Relaxed structures from a DFT study of gaseous HfCp(NH2)2; name: diamido(cyclopentadienyl)hafnium

They can include metastable forms and fragments. An ion may have rearranged or come apart. Learned potentials proposed many of the starting structures.

The neutral form of HfCp(NH2)2 (5 C, 9 H, 1 Hf and 2 N atoms, doublet), relaxed in ωB97X-D3(BJ):
17
pbc="F F F"
Hf 0.563 0.05 0.585
C 0.102 -0.894 -1.634
C -0.088 0.511 -1.762
C -1.256 0.854 -1.024
C -1.76 -0.315 -0.421
C -0.914 -1.403 -0.775
H 0.906 -1.475 -2.088
H 0.507 1.19 -2.372
H -1.663 1.86 -0.915
H -2.627 -0.375 0.237
H -1.063 -2.446 -0.498
N -0.277 1.195 2.061
H 0.212 1.428 2.916
H -1.194 1.617 2.093
N 2.478 -0.492 1.108
H 3.309 0.072 0.977
H 2.765 -1.375 1.513

The cation of HfCp(NH2)2 (5 C, 9 H, 1 Hf and 2 N atoms, charge +1, singlet), relaxed in ωB97X-D3(BJ):
17
pbc="F F F"
Hf 0.083 -0.858 -0.011
C -1.518 1.01 -0.294
C -0.599 1.373 0.724
C 0.692 1.507 0.126
C 0.565 1.226 -1.259
C -0.794 0.891 -1.514
H -2.588 0.84 -0.164
H -0.838 1.545 1.774
H 1.608 1.799 0.641
H 1.369 1.249 -1.996
H -1.22 0.641 -2.489
N 1.964 -1.538 -0.106
H 2.261 -2.414 0.319
H 2.79 -1.101 -0.497
N -1.057 -1.852 1.302
H -0.772 -2.727 1.734
H -1.947 -1.592 1.71
